Relaxed point defects in Ag3SbS4 (Pmn21)

Each is one defect in a periodic cell, named by the atoms that it adds and removes. Nearby atoms may have rearranged, and its site needn't be the most stable one. Unless it was free, the lattice is the bulk crystal's, which may come from another functional.

One S vacancy (Ag18S23Sb6, charge -2), loosely relaxed in r2SCAN:
47
Lattice="0 7.105 -6.7625 8.0631 0 -6.7625 -8.0631 -7.105 -6.7625" pbc="T T T"
Ag 2.042 1.692 -17.139
Sb -0.068 -1.31 -16.921
S -2.06 -2.401 -16.218
S -0.062 0.915 -16.038
Ag 6.331 4.422 -13.783
Ag -2.098 -2.152 -13.674
Ag 1.953 -2.128 -13.694
Sb -4.141 1.234 -13.625
Sb 4.119 1.159 -13.555
Ag 0.095 1.199 -13.357
Ag -0.101 -5.846 -13.242
S 2.235 2.52 -12.953
S -4.243 -0.996 -12.852
S -2.173 2.362 -12.925
S -2.257 -4.521 -12.714
S -0.052 -1.192 -12.58
Ag 1.599 2.406 -10.484
Ag -1.777 2.438 -10.423
Ag -6.315 -4.876 -10.285
Ag -4.12 -0.868 -10.304
Ag 4.529 -0.639 -10.258
Ag 3.83 5.98 -10.224
Ag -1.943 -4.745 -10.134
Sb 0.169 -1.438 -10.137
Ag 6.132 2.137 -10.145
S -2.083 -2.287 -9.753
S 1.744 4.794 -9.58
S -0.07 0.877 -9.455
S -1.89 4.779 -9.476
S -6.11 -2.354 -9.439
S -4.122 -5.801 -9.228
S -3.851 1.387 -9.171
S 3.778 1.452 -9.205
Ag -2.111 -2.428 -7.247
Ag 1.808 4.677 -7.095
Ag 0.078 0.591 -6.915
Sb 4.003 1.324 -6.824
Ag 2.564 -2.061 -6.377
S 0.174 -1.876 -6.437
S -5.961 -4.581 -5.953
S -3.901 -1.081 -5.987
S 4.556 -0.837 -5.988
S -1.92 2.124 -5.962
S 1.954 2.278 -6.037
S -0.022 5.899 -5.768
Sb -0.106 -0.947 -3.774
S -0.028 1.044 -2.215

One Ag vacancy (Ag17S24Sb6, charge -1), loosely relaxed in r2SCAN:
47
Lattice="0 7.105 -6.7625 8.0631 0 -6.7625 -8.0631 -7.105 -6.7625" pbc="T T T"
Sb 0.004 -1.279 -17.063
Ag 1.963 2.224 -17.124
S -1.944 -2.391 -16.234
S 0.006 0.918 -16.143
Ag -2.106 -2.34 -13.704
Ag 2.082 -2.279 -13.711
Ag 6.036 4.835 -13.685
Ag 0.041 1.04 -13.587
Sb -4.05 1.298 -13.594
Sb 4.036 1.26 -13.607
S -2.081 -4.734 -12.859
S -2.033 2.361 -12.852
S 2.092 2.417 -12.858
S -4.013 -0.926 -12.761
S -0.015 -1.318 -12.61
Ag -1.91 -4.85 -10.363
Ag -6.161 -4.909 -10.312
Ag -1.93 2.291 -10.326
Ag 1.963 2.271 -10.34
Ag 6.191 2.254 -10.287
Sb -0.002 -1.263 -10.24
Ag -4.072 -1.094 -10.188
Ag 4.025 6.059 -10.165
Ag 4.016 -1.064 -10.133
S -6.136 -2.432 -9.461
S -1.949 -2.398 -9.48
S 1.933 -2.424 -9.468
S -1.943 4.717 -9.465
S 1.935 4.704 -9.467
S -0.002 0.943 -9.372
S -4.007 -5.766 -9.211
S -4.017 1.291 -9.218
S 4.034 1.324 -9.212
Ag -2.125 -2.332 -6.953
Ag 2.087 -2.236 -6.954
Ag 2.039 4.858 -6.924
Ag -0.016 1.047 -6.779
Sb 4.03 1.3 -6.83
S -5.965 -4.675 -6.08
S -2.094 2.407 -6.065
S 2.036 2.408 -6.083
S -4.018 -0.94 -5.965
S 4.045 -0.93 -5.99
S -0.031 -1.338 -5.856
S -0.003 5.933 -5.877
Sb 0 -1.221 -3.468
S -0.013 0.914 -2.493

One Sb vacancy (Ag18S24Sb5, charge -5), loosely relaxed in r2SCAN:
47
Lattice="0 7.105 -6.7625 8.0631 0 -6.7625 -8.0631 -7.105 -6.7625" pbc="T T T"
Ag 2.243 2.639 -17.054
Sb -0.013 -1.299 -17.018
S 0.171 1.006 -16.355
Ag 1.632 -2.116 -13.93
Ag 0.007 0.507 -13.894
Ag -1.619 -2.266 -13.809
Ag 5.918 4.744 -13.716
Sb -3.979 1.21 -13.563
Sb 4.093 1.181 -13.621
Ag 0.058 -5.878 -13.406
S 2.201 2.459 -12.981
S -3.945 -1.04 -12.805
S -2.002 2.243 -12.807
S -2.081 -4.632 -12.702
S 0.041 -1.333 -12.326
Ag 1.476 1.665 -10.842
Ag -3.799 -1.14 -10.219
Ag 5.857 2.078 -10.193
Ag -1.666 2.307 -10.227
Ag -5.982 -4.872 -10.128
Ag -1.682 -4.532 -10.053
Ag 3.569 -1.106 -10.132
Ag 3.855 5.921 -10.062
S -5.962 -2.34 -9.597
S 6.029 4.627 -9.522
S -1.886 -2.287 -9.355
S 1.585 -2.315 -9.437
S 1.792 4.618 -9.424
S -0.068 0.72 -9.338
S -3.876 -5.91 -9.19
S -3.932 1.278 -9.23
S 3.675 1.406 -9.195
Ag 2.058 -2.072 -7.102
Ag 0.096 1.436 -7.068
Ag -2.078 -2.317 -6.944
Ag 2.09 4.786 -6.903
Sb 4.099 1.268 -6.826
S -5.863 -4.571 -6.1
S -4.083 -0.993 -5.952
S -2.066 2.363 -5.969
S 4.028 -0.95 -5.892
S 2.168 2.381 -5.908
S -0.043 5.838 -5.906
S -0.02 -1.153 -5.788
Sb -0.072 -1.212 -3.434
S -2.136 -2.215 -2.74
S -0.027 1.028 -2.531

One Sb vacancy (Ag18S24Sb5, charge -4, atomic moments summing to 0.7 μB), relaxed in r2SCAN:
47
Lattice="0 7.105 -6.7625 8.0631 0 -6.7625 -8.0631 -7.105 -6.7625" pbc="T T T"
Sb -0.021 -1.224 -17.037
S -1.99 -2.417 -16.295
S 0.15 1.054 -16.31
Ag 1.632 -2.1 -13.905
Ag 0.002 0.491 -13.852
Ag -1.669 -2.241 -13.796
Ag 5.938 4.756 -13.726
Sb 4.072 1.202 -13.621
Sb -3.998 1.254 -13.556
Ag 0.074 -5.868 -13.406
S 2.18 2.426 -12.896
S -2.107 -4.627 -12.775
S -3.926 -0.997 -12.796
S -1.985 2.279 -12.838
S 0.02 -1.371 -12.304
Ag 1.51 1.646 -10.696
Ag 2.199 -4.394 -10.288
Ag -1.786 2.291 -10.252
Ag -6.032 -4.916 -10.229
Ag -3.883 -1.142 -10.171
Ag 3.659 -1.117 -10.186
Ag 5.966 2.145 -10.25
Ag -1.797 -4.539 -10.13
Ag 3.869 5.995 -10.055
S -6.071 -2.374 -9.592
S 1.636 -2.22 -9.419
S 1.857 4.581 -9.434
S -1.899 -2.253 -9.345
S -0.191 0.7 -9.328
S -3.895 -5.828 -9.203
S -4.022 1.283 -9.23
S 3.811 1.388 -9.197
Ag 2.137 -2.149 -7.085
Ag 0.071 1.143 -6.971
Ag -1.988 -2.326 -6.914
Ag 2.127 4.828 -6.922
Sb 4.067 1.26 -6.83
S -5.882 -4.52 -6.088
S -4.047 -0.992 -6
S -2.051 2.354 -6.027
S 2.119 2.381 -5.987
S 4.064 -0.943 -5.89
S -0.023 5.858 -5.908
S 0.056 -1.239 -5.775
Sb -0.038 -1.266 -3.411
S -2.103 -2.273 -2.74
S -0.016 0.974 -2.527

One interstitial S atom (Ag18S25Sb6, charge -2), relaxed in r2SCAN:
49
Lattice="0 7.105 -6.7625 8.0631 0 -6.7625 -8.0631 -7.105 -6.7625" pbc="T T T"
Sb -0.024 -1.121 -16.991
S -2.136 -1.934 -16.16
S 0.239 1.085 -16.181
Sb -4.029 1.065 -13.853
Ag 2.56 -2.035 -13.831
Sb 4.169 1.578 -13.767
Ag 6.001 4.789 -13.729
Ag -2.059 -1.623 -13.65
Ag 0.035 1.138 -13.587
Ag 0.153 -5.797 -13.429
S -2.091 -4.536 -13.044
S -2.144 2.387 -13.036
S 2.124 2.468 -12.755
S 4.148 -0.599 -12.664
S 0.21 -1.244 -12.583
S 6.052 2.566 -12.539
S -4.017 -1.942 -12.07
S -5.01 -0.239 -11.465
Ag -1.627 -4.85 -10.609
Ag 2.319 -4.491 -10.52
Ag -2.186 2.118 -10.53
Ag 1.953 2.37 -10.26
Ag 3.844 6.443 -10.264
Sb 0.135 -1.141 -10.215
Ag 4.189 -1.015 -10.152
Ag 6.093 2.682 -10.017
S -4.144 0.683 -9.805
Ag -4.121 -2.718 -9.563
S -3.93 -5.325 -9.487
S -1.947 4.55 -9.471
S 2.115 -2.247 -9.387
S -0.074 1.082 -9.372
S 1.975 4.861 -9.392
S -1.547 -2.523 -9.313
S -6.695 -2.734 -9.187
S 4.041 1.367 -9.227
Ag -2.392 -2.257 -6.94
Sb 4.02 1.331 -6.862
Ag 1.97 4.789 -6.853
Ag 2.045 -2.262 -6.832
Ag -0.297 1.004 -6.796
S -5.807 -4.483 -6.324
S 1.932 2.253 -6.183
S 4.075 -0.891 -6.052
S -0.071 5.969 -5.866
S -0.104 -1.348 -5.803
Ag 1.805 1.948 -3.691
Sb -0.064 -1.271 -3.437
S -0.167 0.911 -2.516

One interstitial S atom (Ag18S25Sb6, charge -1, atomic moments summing to 0.7 μB), loosely relaxed in r2SCAN:
49
Lattice="0 7.105 -6.7625 8.0631 0 -6.7625 -8.0631 -7.105 -6.7625" pbc="T T T"
Sb -0.071 -1.125 -16.978
S -2.175 -1.972 -16.185
S 0.281 1.065 -16.151
Ag 2.539 -1.971 -13.893
Sb -4.084 1.195 -13.847
Ag -1.923 -1.867 -13.698
Sb 4.086 1.542 -13.727
Ag 6.037 4.821 -13.715
Ag 0.049 1.161 -13.55
Ag 0.142 -5.81 -13.466
S -2.135 2.447 -13.106
S -2.096 -4.581 -12.984
S 2.093 2.495 -12.697
S 0.208 -1.22 -12.571
S 4.105 -0.619 -12.62
S 6.001 2.562 -12.602
S -3.948 -1.942 -12.105
S -4.89 -0.213 -11.503
Ag -1.981 2.177 -10.648
Ag -1.585 -4.849 -10.548
Ag 2.267 -4.49 -10.489
Ag 3.789 6.39 -10.256
Sb 0.115 -1.154 -10.201
Ag 1.909 2.354 -10.204
Ag 4.168 -1.007 -10.104
Ag 6.072 2.629 -10.086
S -4.001 0.752 -9.958
Ag -4.178 -2.782 -9.656
S -3.931 -5.377 -9.5
S -1.962 4.561 -9.458
S 2.089 -2.247 -9.361
S 1.939 4.849 -9.371
S -1.597 -2.512 -9.315
S -0.097 1.058 -9.318
S -6.71 -2.729 -9.201
S 4.027 1.382 -9.215
Ag -2.376 -2.167 -6.949
Sb 4.008 1.316 -6.85
Ag 2.053 -2.251 -6.811
Ag 2.003 4.769 -6.84
Ag -0.293 1.007 -6.738
S -5.859 -4.417 -6.301
S 1.931 2.258 -6.162
S 4.085 -0.902 -6.04
S -0.1 -1.347 -5.792
S -0.025 5.974 -5.844
Ag 1.805 1.938 -3.686
Sb -0.082 -1.266 -3.43
S -0.182 0.927 -2.529

One interstitial Ag atom (Ag19S24Sb6, charge +1), loosely relaxed in r2SCAN:
49
Lattice="0 7.105 -6.7625 8.0631 0 -6.7625 -8.0631 -7.105 -6.7625" pbc="T T T"
Sb -0.094 -1.408 -16.966
S -0.103 0.799 -16.082
Ag 2.047 -1.904 -13.795
Ag 6.012 4.889 -13.784
Ag -2.199 -2.312 -13.73
Sb -3.959 1.273 -13.633
Sb 4.047 1.317 -13.614
Ag 0.134 0.966 -13.438
S -1.963 2.332 -12.901
S 2.08 2.427 -12.855
S -2.182 -4.712 -12.833
S -4.052 -0.902 -12.713
S -0.086 -1.407 -12.589
Ag 0.732 -5.411 -11.409
Ag 2.99 -4.001 -10.486
Ag -2.062 2.219 -10.401
Ag 1.877 2.227 -10.354
Ag 6.044 2.187 -10.373
Ag -6.143 -4.926 -10.294
Ag -1.941 -4.814 -10.299
Ag -4.113 -1.191 -10.166
Sb -0.056 -1.211 -10.214
Ag 4.006 -1.071 -10.187
Ag 3.979 6.017 -10.13
S -1.977 -2.402 -9.465
S 6.008 4.593 -9.466
S -1.999 4.674 -9.509
S 1.897 4.672 -9.492
S -6.185 -2.49 -9.444
S -0.101 0.998 -9.372
S -4.036 -5.812 -9.231
S 1.891 -2.186 -9.235
S -4.089 1.201 -9.232
S 3.952 1.315 -9.211
Ag 7.422 0.608 -6.95
Ag 2.209 4.776 -7.006
Ag -2.09 -2.352 -6.949
Ag -0.059 1.105 -6.81
Sb 3.924 1.248 -6.844
Ag 2.104 -2.213 -6.696
S -5.747 -4.386 -6.133
S -2.093 2.476 -6.1
S -3.954 -0.888 -5.989
S 2.014 2.398 -6.041
S 4.111 -0.935 -5.937
S -0.072 -1.261 -5.845
S 0.083 5.648 -5.821
Sb -0.045 -1.282 -3.482
S -0.082 0.924 -2.596

One interstitial Sb atom (Ag18S24Sb7, charge +3), loosely relaxed in r2SCAN:
49
Lattice="0 7.105 -6.7625 8.0631 0 -6.7625 -8.0631 -7.105 -6.7625" pbc="T T T"
Sb 0.032 -1.091 -17.082
Ag 2.069 2.443 -17.05
S 0.097 1.064 -16.169
S -1.893 -2.246 -16.117
Sb -0.074 -3.718 -14.747
Ag 5.903 4.686 -13.809
Sb -4.001 1.226 -13.595
Ag 0.043 1.156 -13.618
Sb 4.026 1.251 -13.584
Ag 2.083 -2.144 -13.496
Ag 0.04 -6.269 -13.376
Ag -2.253 -2.252 -13.344
S -2.087 -4.74 -12.779
S -2.076 2.326 -12.774
S 2.098 2.44 -12.847
S -4.238 -0.957 -12.68
S -0.066 -1.186 -12.572
Ag -6.014 -5.036 -10.357
Ag 2.017 2.138 -10.386
Ag 6.163 2.387 -10.299
Ag -1.847 -4.722 -10.239
Ag -3.952 -1.033 -10.153
Ag 4.038 -1.007 -10.178
Ag -1.956 2.265 -10.249
Ag 3.718 6.166 -10.221
Sb 0.023 -1.207 -10.144
S 1.909 4.585 -9.503
S -1.983 4.704 -9.52
S -6.19 -2.414 -9.399
S -1.928 -2.355 -9.412
S 1.987 -2.313 -9.407
S 0.014 1.01 -9.335
S -3.921 -5.803 -9.206
S -4.035 1.286 -9.195
S 4.104 1.355 -9.21
Ag 2.025 4.723 -7.04
Ag -2.076 -2.396 -6.903
Ag 2.133 -2.208 -6.888
Sb 3.994 1.214 -6.857
Ag -0.005 0.996 -6.768
S -5.976 -4.698 -6.063
S 2.067 2.356 -6.06
S -3.951 -0.963 -5.965
S 4.14 -0.968 -5.954
S -2.069 2.349 -6.039
S -0.01 -1.363 -5.86
S -0.056 5.607 -5.868
Sb -0.009 -1.34 -3.502
S 0.001 0.964 -2.53

One interstitial Sb atom (Ag18S24Sb7, charge +1), relaxed in r2SCAN:
49
Lattice="0 7.105 -6.7625 8.0631 0 -6.7625 -8.0631 -7.105 -6.7625" pbc="T T T"
Sb 0.021 -1.255 -17
Ag 1.816 2.234 -16.43
S -1.894 -2.461 -16.326
S -0.171 0.895 -15.979
Sb -4.021 1.061 -14.007
Ag -1.897 -2.522 -13.845
Ag 2.135 -1.911 -13.771
Sb 4.003 1.255 -13.743
Ag 5.99 4.752 -13.508
Ag 0.05 -5.954 -13.446
Ag 0.117 1.077 -13.394
S -3.924 -1.122 -13.162
S -2.182 2.422 -13.201
S -2.078 -4.76 -12.766
S 2.108 2.384 -12.67
S -0.044 -1.332 -12.593
S 4.025 -0.852 -12.512
Ag -4.084 -1.387 -10.637
Ag -6.196 -4.803 -10.33
Ag -1.933 -4.749 -10.271
S -4.03 1.193 -10.302
Ag 6.311 2.175 -10.27
Ag 4.011 5.786 -10.323
Sb -0.057 -1.273 -10.219
Ag 1.935 2.112 -10.224
Ag 4.073 -0.901 -9.957
S -4.05 -5.969 -9.567
Ag -1.821 2.271 -9.649
S -6.074 -2.366 -9.461
S -2.046 -2.35 -9.472
S 1.954 4.58 -9.464
S 1.914 -2.38 -9.407
S -1.919 4.742 -9.312
S 0.078 0.828 -9.136
S 4.118 1.458 -9.148
Ag -2.202 -1.995 -7.006
Ag 1.97 4.778 -6.965
Ag 1.985 -2.413 -6.871
Sb 4.016 1.242 -6.798
S -5.836 -4.604 -6.465
Ag -0.078 1.121 -6.468
S 3.975 -1.012 -6.09
S 2.064 2.41 -6.068
S -2.162 2.395 -5.946
S -0.058 -1.337 -5.801
S 0.023 5.888 -5.842
Sb -4.013 -3.841 -4.714
Sb 0.058 -1.314 -3.434
S 0.083 0.863 -2.483

S in place of one Ag atom (Ag17S25Sb6, charge +1), loosely relaxed in r2SCAN:
48
Lattice="0 7.105 -6.7625 8.0631 0 -6.7625 -8.0631 -7.105 -6.7625" pbc="T T T"
Sb -0.027 -1.38 -16.945
S -0.083 0.818 -16.16
Ag -2.227 -2.392 -13.784
Ag 1.934 -1.938 -13.677
Sb 4.111 1.246 -13.699
Ag 6.036 4.867 -13.706
Ag 0.139 1.038 -13.648
Sb -3.998 1.332 -13.427
S 2.139 2.394 -12.929
S -2.14 -4.769 -12.793
S -1.937 2.36 -12.827
S -0.227 -1.252 -12.633
S -3.94 -0.911 -12.642
S 1.908 -4.285 -12.504
S 1.631 -4.098 -10.539
Ag 6.057 2.121 -10.352
Ag 1.907 2.307 -10.441
Ag -6.038 -4.898 -10.258
Ag -2.002 -4.921 -10.278
Sb -0.109 -1.137 -10.277
Ag 4.507 -0.811 -10.284
Ag -1.942 2.197 -10.339
Ag 4.064 6.059 -10.161
Ag -4.018 -1.191 -10.096
S 2.116 -2.204 -9.708
S -1.855 4.648 -9.461
S 6.07 4.562 -9.503
S -1.877 -2.458 -9.43
S 2.016 4.677 -9.44
S -6.13 -2.473 -9.345
S 0.037 0.994 -9.296
S -4.022 1.223 -9.271
S 3.918 1.335 -9.185
S -4.033 -5.833 -9.057
Ag 2.169 -2.339 -7.121
Ag 7.465 0.569 -6.954
Ag -2.024 -2.33 -6.906
Ag 2.293 4.828 -6.932
Sb 3.954 1.234 -6.807
Ag 0.004 1.073 -6.7
S -2.073 2.421 -6.087
S 4.028 -0.995 -5.985
S -3.963 -0.948 -6.009
S 2.06 2.42 -6.008
S 0.091 -1.341 -5.868
S 0.128 5.616 -5.791
Sb 0.088 -1.312 -3.488
S -0.011 0.901 -2.603

S in place of one Sb atom (Ag18S25Sb5, charge +1), relaxed in r2SCAN:
48
Lattice="0 7.105 -6.7625 8.0631 0 -6.7625 -8.0631 -7.105 -6.7625" pbc="T T T"
Ag 1.957 2.322 -17.065
Sb 0.02 -1.248 -16.966
S -1.925 -2.374 -16.171
S 0.023 0.949 -16.054
Ag -2.068 -2.286 -13.653
Ag 5.954 4.808 -13.711
Ag 0.005 -6.038 -13.56
Ag 2.02 -2.217 -13.622
Sb -4.031 1.277 -13.622
Sb 4.029 1.268 -13.619
Ag 0.011 0.986 -13.479
S -2.075 2.419 -12.869
S 2.081 2.421 -12.861
S -2.092 -4.728 -12.816
S -4.011 -0.926 -12.738
S -0.03 -1.312 -12.315
Ag -6.106 -4.849 -10.345
Ag -1.89 -4.784 -10.274
Ag -1.828 2.227 -10.33
Ag 1.913 2.194 -10.332
Ag 6.128 2.303 -10.308
S -0.019 -1.258 -10.232
Ag 3.974 -1.116 -10.169
Ag 4.002 6.01 -10.169
Ag -4.056 -1.027 -10.144
S -1.732 -2.252 -9.58
S 1.717 -2.305 -9.558
S -0.015 0.644 -9.456
S 1.906 4.642 -9.466
S -1.968 4.662 -9.487
S -6.106 -2.402 -9.393
S -3.999 -5.781 -9.238
S 4.027 1.274 -9.23
S -4.004 1.371 -9.239
Ag -2.047 -2.286 -7.055
Ag 2.026 -2.26 -7.058
Ag 2.066 4.884 -6.951
Ag 0.026 1.084 -6.761
Sb 4.025 1.245 -6.848
S -5.982 -4.694 -6.069
S -2.075 2.381 -6.091
S 2.082 2.428 -6.109
S -3.985 -0.956 -6.019
S 4.001 -0.974 -6.005
S -0.014 -1.312 -5.86
S -0.024 5.802 -5.813
Sb -0.017 -1.281 -3.48
S -0.01 0.927 -2.612

Ag in place of one S atom (Ag19S23Sb6, charge +1), loosely relaxed in r2SCAN:
48
Lattice="0 7.105 -6.7625 8.0631 0 -6.7625 -8.0631 -7.105 -6.7625" pbc="T T T"
Ag 2.555 2.711 -17.214
Sb 0.039 -1.078 -16.961
Ag -1.541 0.551 -15.383
Ag -2.162 -2.154 -13.98
Ag 2.021 -2.184 -13.845
Sb 4.033 1.245 -13.652
Ag 6.089 4.749 -13.707
Sb -4.151 1.222 -13.546
Ag -0.097 -6.039 -13.436
Ag 0.08 1.028 -13.043
S -2.086 2.343 -12.99
S -2.139 -4.615 -12.874
S 2.086 2.462 -12.946
S -4.001 -0.977 -12.711
S 3.925 -0.931 -12.718
S -0.081 -1.426 -12.594
Ag -2.658 -4.379 -10.468
Ag -6.127 -4.896 -10.434
Ag 6.255 2.107 -10.362
Ag 1.997 2.212 -10.419
Ag -1.898 2.272 -10.44
Sb -0.017 -1.264 -10.2
Ag -4.113 -1.209 -10.153
Ag 4.095 5.732 -10.231
Ag 4.025 -1.127 -10.13
S 6.244 4.552 -9.608
S -6.172 -2.479 -9.531
S -1.936 4.672 -9.476
S 0.007 0.969 -9.404
S 1.961 4.605 -9.44
S -1.947 -2.312 -9.286
S 1.911 -2.331 -9.29
S -3.982 1.197 -9.28
S 4.089 1.29 -9.274
S -4.041 -6.023 -9.189
Sb 4.038 1.249 -6.906
Ag 2.063 4.843 -6.925
Ag -2.17 -2.255 -6.752
Ag 2.137 -2.131 -6.762
Ag 0.021 1.045 -6.814
S -6.047 -4.639 -6.081
S -2.086 2.346 -6.094
S 2.09 2.388 -6.145
S 4.189 -0.927 -5.986
S -0.029 -1.296 -5.791
S 0.031 5.816 -5.831
Sb 0.041 -1.3 -3.417
S 0.1 0.897 -2.517

Ag in place of one S atom (Ag19S23Sb6, charge -1), loosely relaxed in r2SCAN:
48
Lattice="0 7.105 -6.7625 8.0631 0 -6.7625 -8.0631 -7.105 -6.7625" pbc="T T T"
Ag 1.881 1.956 -17.383
Sb -0.1 -1.03 -17.019
S 0.064 2.144 -15.779
Ag -1.996 -2.343 -13.851
Ag 1.827 -2.17 -13.821
Ag 6.204 4.545 -13.846
Ag -0.108 0.83 -13.716
Sb -4.096 1.237 -13.736
Sb 4.042 1.229 -13.626
Ag 0.005 -6.244 -13.544
S -2.227 2.442 -12.909
S -1.984 -4.715 -12.837
S -3.939 -0.931 -12.831
S 2.172 2.384 -12.694
Ag 2.502 4.885 -12.701
S -0.1 -1.272 -12.554
Ag -1.994 2.133 -10.474
Ag 4.706 -0.602 -10.419
Ag -6.052 -4.748 -10.329
Ag -2.06 -4.675 -10.315
Ag -4.385 -0.814 -10.316
Ag 6.176 2.152 -10.305
Ag 1.751 2.052 -10.245
Ag 4.086 5.796 -10.181
Sb 0.034 -1.488 -10.11
S -2.268 -2.133 -9.7
S 6.159 4.55 -9.568
S -1.924 4.629 -9.587
S -6.232 -2.358 -9.529
S 1.97 4.571 -9.48
S -0.178 0.842 -9.386
S -4.041 -5.966 -9.342
S 3.974 1.395 -9.209
S -4.108 1.479 -9.212
Ag 0.314 -3.16 -7.451
Ag -2.407 -2.341 -7.239
Ag 0.122 1.127 -6.931
Ag 2.198 4.813 -6.933
Sb 4.133 1.276 -6.832
S -6.055 -4.695 -6.234
S -2.03 2.257 -6.069
S 2.164 2.39 -6.079
S -4.111 -0.992 -6.007
S 4.511 -0.916 -6.001
S 0.041 -1.25 -5.894
S 0.068 5.61 -5.911
Sb 0.065 -1.345 -3.472
S 0.077 0.872 -2.654

Ag in place of one S atom (Ag19S23Sb6, charge -3), relaxed in r2SCAN:
48
Lattice="0 7.105 -6.7625 8.0631 0 -6.7625 -8.0631 -7.105 -6.7625" pbc="T T T"
Ag 2.31 1.89 -17.222
Sb -0.279 -1.159 -16.785
S 0.158 1.934 -16.081
Ag -2.111 -2.324 -13.832
Ag -0.027 0.99 -13.798
Ag 1.939 -2.18 -13.735
Sb -4.111 1.252 -13.7
Sb 4.145 1.097 -13.585
Ag 6.183 4.414 -13.579
Ag -0.07 -6.147 -13.177
S -4.098 -0.951 -12.861
S -2.18 2.392 -12.934
S 2.246 2.389 -12.922
S -2.134 -4.636 -12.75
Ag 2.591 4.903 -12.849
S -0.125 -1.192 -12.744
Ag -1.907 2.542 -10.456
Ag 1.84 2.47 -10.451
Ag 4.587 -0.713 -10.383
Ag -6.276 -4.89 -10.303
Sb 0.049 -1.307 -10.285
Ag -4.539 -0.956 -10.333
Ag -2.116 -4.566 -10.195
Ag 6.103 1.954 -10.215
Ag 3.929 5.808 -10.079
S -2.226 -2.023 -9.795
S -0.057 1.038 -9.646
S 5.933 4.395 -9.542
S -6.317 -2.451 -9.444
S 1.745 4.787 -9.425
S -4.08 -5.898 -9.304
S -1.97 4.753 -9.281
S -3.768 1.248 -9.181
S 3.786 1.289 -9.183
Ag 0.677 -3.19 -8.127
Ag -2.05 -2.431 -7.3
Ag 0.18 0.94 -7.128
Ag 1.943 4.765 -6.931
Sb 4.058 1.263 -6.804
S 0.254 -1.506 -6.507
S -5.991 -4.661 -6.072
S -3.93 -1.159 -6.036
S -1.899 2.045 -5.983
S 2.064 2.337 -6.036
S 4.549 -0.847 -5.83
S -0.012 5.669 -5.683
Sb -0.145 -0.993 -3.575
S 0.006 1.026 -2.191

Ag in place of one Sb atom (Ag19S24Sb5, charge -4), loosely relaxed in r2SCAN:
48
Lattice="0 7.105 -6.7625 8.0631 0 -6.7625 -8.0631 -7.105 -6.7625" pbc="T T T"
Ag 2.039 2.477 -17.116
Sb -0.006 -1.277 -17.005
S -2.018 -2.395 -16.304
S 0.071 0.965 -16.248
Ag 1.979 -2.187 -13.873
Ag -1.94 -2.398 -13.741
Ag 5.957 4.753 -13.68
Ag 0.064 1.023 -13.594
Sb -4.079 1.189 -13.576
Sb 4.011 1.211 -13.605
Ag 0.057 -5.974 -13.487
S -2.112 -4.734 -12.798
S 0.002 -1.309 -12.779
S -3.95 -1.064 -12.759
S -2.108 2.259 -12.774
S 2.106 2.423 -12.832
Ag 1.85 2.191 -10.356
Ag -5.967 -4.903 -10.288
Ag -0.032 -1.159 -10.325
Ag -1.764 -4.637 -10.24
Ag -3.896 -1.153 -10.18
Ag 6.122 2.243 -10.229
Ag -1.978 2.304 -10.246
Ag 3.896 -1.114 -10.141
Ag 3.942 6.102 -10.127
S -6.051 -2.405 -9.606
S -1.995 -2.403 -9.35
S 1.939 -2.363 -9.403
S 1.969 4.695 -9.445
S -2.013 4.813 -9.433
S -0.053 1.121 -9.31
S -3.878 -5.794 -9.206
S -4.092 1.23 -9.216
S 3.989 1.333 -9.22
Ag 1.953 -2.226 -6.989
Ag -2.144 -2.416 -6.916
Ag -0.05 1.037 -6.877
Ag 2.105 4.796 -6.926
Sb 4.039 1.202 -6.846
S -5.973 -4.565 -6.107
S 2.098 2.338 -6.048
S -2.119 2.36 -6.006
S -4.054 -0.975 -5.94
S 4.009 -1 -5.946
S -0.014 5.811 -5.887
S -0.082 -1.297 -5.815
Sb -0.003 -1.259 -3.435
S 0.057 0.992 -2.572

Ag in place of one Sb atom (Ag19S24Sb5, charge -3, atomic moments summing to 0.8 μB), relaxed in r2SCAN:
48
Lattice="0 7.105 -6.7625 8.0631 0 -6.7625 -8.0631 -7.105 -6.7625" pbc="T T T"
Ag 2.055 2.472 -17.115
Sb -0.006 -1.252 -17.01
S -1.996 -2.388 -16.312
S 0.075 0.984 -16.233
Ag -1.989 -2.409 -13.759
Ag 1.979 -2.211 -13.833
Ag 5.954 4.752 -13.683
Ag 0.063 0.979 -13.579
Sb -4.034 1.226 -13.589
Sb 4.002 1.209 -13.607
Ag 0.049 -5.98 -13.49
S -2.115 -4.738 -12.793
S -0.03 -1.358 -12.776
S -3.964 -1.005 -12.778
S -2.071 2.303 -12.782
S 2.085 2.394 -12.817
Ag -6.005 -4.908 -10.297
Ag -0.006 -1.166 -10.338
Ag 1.819 2.185 -10.318
Ag -1.795 -4.617 -10.21
Ag -3.975 -1.152 -10.189
Ag 3.899 -1.094 -10.169
Ag 6.128 2.246 -10.248
Ag -1.947 2.315 -10.225
Ag 3.943 6.076 -10.132
S -6.092 -2.418 -9.581
S 1.971 -2.371 -9.398
S -1.981 -2.316 -9.405
S 1.952 4.674 -9.445
S -2.013 4.806 -9.441
S -0.074 1.046 -9.275
S -3.901 -5.792 -9.219
S -4.069 1.239 -9.214
S 3.997 1.338 -9.215
Ag -2.098 -2.388 -6.963
Ag 1.997 -2.241 -6.978
Ag 2.1 4.811 -6.923
Ag -0.016 1.043 -6.836
Sb 4.031 1.213 -6.845
S -5.945 -4.606 -6.114
S -4.042 -0.989 -5.968
S -2.132 2.358 -6.016
S 2.101 2.368 -6.047
S 4.021 -0.983 -5.943
S -0.019 5.81 -5.883
S -0.053 -1.297 -5.809
Sb -0.009 -1.269 -3.438
S 0.041 0.964 -2.57
